Relaxed structures from a DFT study of a 3-layer stack of InSe in AbbA BccB AbbA stacking; sites lettered from the bottom, anions in capitals

They can include metastable forms, forms that only their symmetry keeps from distorting, and reference structures, such as a clean host or a free molecule. Many lattices were held, and may come from another functional.

A free-standing sheet (6 In and 6 Se atoms), relaxed in r2SCAN+rVV10:
12
Lattice="3.4685 -2.0026 0 3.4685 2.0026 0 0 0 37" pbc="T T F"
Se 0 0 7.357
In 2.312 0 8.637
In 2.312 0 11.425
Se 0 0 12.705
Se 2.312 0 15.827
In 4.625 0 17.106
In 4.625 0 19.894
Se 2.312 0 21.173
Se 0 0 24.295
In 2.312 0 25.575
In 2.312 0 28.363
Se 0 0 29.643

A free-standing sheet (6 In and 6 Se atoms), relaxed in rev-vdW-DF2:
12
Lattice="3.4942 -2.0174 0 3.4942 2.0174 0 0 0 37" pbc="T T F"
Se 0 0 7.387
In 2.329 0 8.686
In 2.329 0 11.489
Se 0 0 12.791
Se 2.329 0 15.798
In 4.659 0 17.098
In 4.659 0 19.902
Se 2.329 0 21.202
Se 0 0 24.209
In 2.329 0 25.511
In 2.329 0 28.314
Se 0 0 29.613

A free-standing sheet (6 In and 6 Se atoms), relaxed in LDA:
12
Lattice="3.422 -1.9757 0 3.422 1.9757 0 0 0 37" pbc="T T F"
Se 0 0 7.661
In 2.281 0 8.942
In 2.281 0 11.685
Se 0 0 12.972
Se 2.281 0 15.843
In 4.563 0 17.128
In 4.563 0 19.872
Se 2.281 0 21.157
Se 0 0 24.028
In 2.281 0 25.315
In 2.281 0 28.058
Se 0 0 29.339
